Relaxed structures from a DFT study of a free-standing (101) film of 6 cation layers cut from rutile (P42/mnm) TiO2; 2×1 cell, with 2 HF taken up on each face per 50 Å² cell

They can include metastable forms, forms that only their symmetry keeps from distorting, and reference structures, such as a clean host or a free molecule. Many lattices were held, and may come from another functional. Learned potentials proposed many of the starting structures, and made any amorphous part.

A film (4 F, 4 H, 48 O and 24 Ti atoms), relaxed in r2SCAN+rVV10:
80
Lattice="9.1678 0 0 0 5.4515 0 0 0 29.7" pbc="T T F"
F 1.029 2.666 7.001
F 5.831 5.391 6.999
H 4.288 0.493 7.349
H 2.572 3.221 7.349
O 3.624 1.009 7.859
O 3.236 3.736 7.86
O 8.275 0.905 7.96
O 7.754 3.63 7.958
Ti 9.067 2.442 8.419
Ti 6.963 5.166 8.416
Ti 4.486 2.499 8.889
Ti 2.372 5.229 8.891
O 1.455 1.343 9.38
O 5.942 1.384 9.376
O 0.918 4.111 9.379
O 5.404 4.066 9.377
O 8.318 2.51 10.364
O 3.66 2.586 10.443
O 7.71 5.23 10.363
O 3.199 5.314 10.443
Ti 6.931 1.369 11
Ti 9.124 4.103 11.018
Ti 2.103 1.458 11.201
Ti 4.741 4.177 11.187
O 0.846 0.238 11.861
O 5.479 0.264 11.899
O 1.373 2.994 11.905
O 6.01 2.961 11.859
O 7.76 1.428 12.84
O 3.149 1.441 12.861
O 3.707 4.166 12.855
O 8.267 4.155 12.852
Ti 9.109 0.223 13.631
Ti 4.518 0.283 13.623
Ti 6.918 2.944 13.576
Ti 2.33 3.012 13.679
O 0.885 1.834 14.366
O 5.468 1.831 14.353
O 1.394 4.568 14.363
O 5.97 4.551 14.354
O 3.681 0.325 15.347
O 8.265 0.321 15.335
O 7.755 3.038 15.337
O 3.179 3.056 15.347
Ti 6.818 4.592 16.023
Ti 0.039 1.927 16.068
Ti 4.63 1.868 16.079
Ti 2.228 4.658 16.126
O 6 0.715 16.839
O 5.441 3.441 16.845
O 0.882 3.451 16.849
O 1.389 0.727 16.86
O 3.669 1.891 17.802
O 8.303 1.917 17.839
O 3.14 4.646 17.841
O 7.775 4.613 17.796
Ti 7.046 0.698 18.5
Ti 4.408 3.43 18.513
Ti 2.217 0.785 18.701
Ti 0.024 3.502 18.682
O 5.95 2.293 19.257
O 1.438 2.376 19.337
O 5.489 5.02 19.257
O 0.831 5.096 19.336
O 3.206 0.771 20.325
O 7.693 0.811 20.321
O 3.744 3.541 20.323
O 8.231 3.496 20.322
Ti 6.776 2.378 20.809
Ti 4.662 5.107 20.811
Ti 2.185 2.441 21.284
Ti 0.082 5.164 21.282
O 0.873 1.25 21.739
O 1.395 3.977 21.743
O 5.524 1.145 21.841
O 5.912 3.87 21.84
H 4.861 1.662 22.351
H 6.575 4.385 22.351
F 3.318 2.216 22.701
F 8.119 4.941 22.7

A film (4 F, 4 H, 48 O and 24 Ti atoms), relaxed in r2SCAN+rVV10:
80
Lattice="9.1678 0 0 0 5.4515 0 0 0 29.7" pbc="T T F"
F 5.567 2.628 7.006
F 5.898 5.353 7.007
H 4.24 0.481 7.314
H 7.23 3.206 7.31
O 3.575 0.975 7.835
O 7.894 3.699 7.832
O 8.307 1.057 7.902
O 3.16 3.785 7.898
Ti 4.459 2.674 8.432
Ti 7.005 5.398 8.434
Ti 9.093 2.449 8.841
Ti 2.373 5.174 8.842
O 1.443 1.38 9.34
O 0.857 4.105 9.342
O 5.981 1.344 9.369
O 5.488 4.07 9.369
O 3.7 2.563 10.334
O 7.766 5.287 10.334
O 8.279 2.549 10.416
O 3.186 5.274 10.416
Ti 6.762 1.315 11.024
Ti 4.707 4.039 11.024
Ti 2.303 1.539 11.151
Ti 9.165 4.265 11.152
O 5.472 0.206 11.866
O 0.887 0.269 11.861
O 5.994 2.931 11.868
O 1.411 2.994 11.862
O 3.188 1.449 12.836
O 8.28 4.174 12.838
O 7.771 1.427 12.854
O 3.696 4.153 12.857
Ti 4.537 0.198 13.571
Ti 6.93 2.923 13.573
Ti 9.138 0.303 13.663
Ti 2.327 3.028 13.662
O 5.485 1.825 14.344
O 5.983 4.552 14.343
O 0.9 1.835 14.36
O 1.399 4.562 14.36
O 3.692 0.314 15.326
O 8.278 0.321 15.338
O 3.186 3.046 15.338
O 7.773 3.04 15.326
Ti 4.636 1.865 16.019
Ti 6.829 4.592 16.019
Ti 0.043 1.945 16.113
Ti 2.256 4.671 16.111
O 1.402 0.726 16.85
O 6.01 0.708 16.831
O 5.454 3.434 16.829
O 0.895 3.452 16.849
O 3.68 1.884 17.793
O 8.313 1.916 17.832
O 3.153 4.642 17.831
O 7.786 4.609 17.79
Ti 7.041 0.688 18.488
Ti 4.426 3.415 18.486
Ti 2.251 0.791 18.691
Ti 0.047 3.517 18.692
O 5.965 2.292 19.246
O 5.503 5.017 19.248
O 1.451 2.373 19.331
O 0.846 5.098 19.33
O 3.219 0.765 20.318
O 7.707 0.808 20.311
O 3.758 3.532 20.31
O 8.244 3.494 20.318
Ti 6.79 2.369 20.8
Ti 4.674 5.092 20.801
Ti 2.201 2.445 21.276
Ti 0.096 5.171 21.277
O 0.887 1.252 21.735
O 1.41 3.978 21.735
O 5.536 1.139 21.827
O 5.927 3.864 21.831
H 4.873 1.656 22.337
H 6.589 4.382 22.341
F 3.333 2.218 22.693
F 8.132 4.944 22.694

A film (4 F, 4 H, 48 O and 24 Ti atoms), relaxed in r2SCAN+rVV10:
80
Lattice="9.1678 0 0 0 5.4515 0 0 0 29.7" pbc="T T F"
F 0.979 2.624 7.009
F 1.304 5.349 7.009
H 8.817 0.483 7.315
H 2.637 3.208 7.312
O 8.153 0.974 7.841
O 3.3 3.699 7.838
O 3.711 1.053 7.901
O 7.741 3.782 7.897
Ti 9.045 2.676 8.44
Ti 2.403 5.399 8.442
Ti 4.499 2.439 8.834
Ti 6.951 5.165 8.835
O 6.02 1.374 9.335
O 5.433 4.098 9.337
O 1.388 1.347 9.373
O 0.898 4.073 9.372
O 8.278 2.567 10.334
O 3.172 5.289 10.335
O 3.691 2.546 10.416
O 7.759 5.272 10.416
Ti 2.147 1.332 11.047
Ti 0.138 4.057 11.047
Ti 6.909 1.531 11.124
Ti 4.542 4.257 11.126
O 0.88 0.208 11.869
O 5.458 0.261 11.856
O 1.402 2.933 11.87
O 5.992 2.986 11.857
O 7.766 1.448 12.826
O 3.687 4.174 12.828
O 3.175 1.43 12.859
O 8.277 4.155 12.861
Ti 9.111 0.215 13.635
Ti 4.547 0.311 13.59
Ti 2.341 2.941 13.638
Ti 6.903 3.036 13.59
O 5.478 1.825 14.347
O 5.974 4.551 14.347
O 0.887 1.832 14.352
O 1.397 4.559 14.352
O 3.694 0.315 15.337
O 8.265 0.32 15.324
O 3.184 3.045 15.325
O 7.756 3.04 15.336
Ti 0.045 1.927 16.065
Ti 4.625 1.858 16.065
Ti 6.827 4.586 16.063
Ti 2.236 4.654 16.066
O 1.395 0.72 16.842
O 6.006 0.713 16.835
O 0.887 3.446 16.84
O 5.443 3.44 16.833
O 3.673 1.886 17.789
O 8.311 1.913 17.831
O 3.141 4.64 17.83
O 7.777 4.611 17.786
Ti 7.05 0.705 18.503
Ti 4.4 3.433 18.502
Ti 2.228 0.766 18.672
Ti 0.053 3.492 18.671
O 5.959 2.292 19.245
O 5.494 5.016 19.247
O 1.447 2.369 19.324
O 0.835 5.094 19.323
O 3.211 0.765 20.31
O 7.697 0.812 20.314
O 3.752 3.535 20.313
O 8.237 3.494 20.31
Ti 6.782 2.385 20.8
Ti 4.666 5.108 20.8
Ti 2.192 2.428 21.271
Ti 0.089 5.154 21.271
O 0.879 1.242 21.728
O 1.402 3.968 21.728
O 5.531 1.145 21.828
O 5.916 3.87 21.833
H 4.868 1.66 22.34
H 6.579 4.386 22.344
F 3.322 2.207 22.69
F 8.128 4.934 22.691
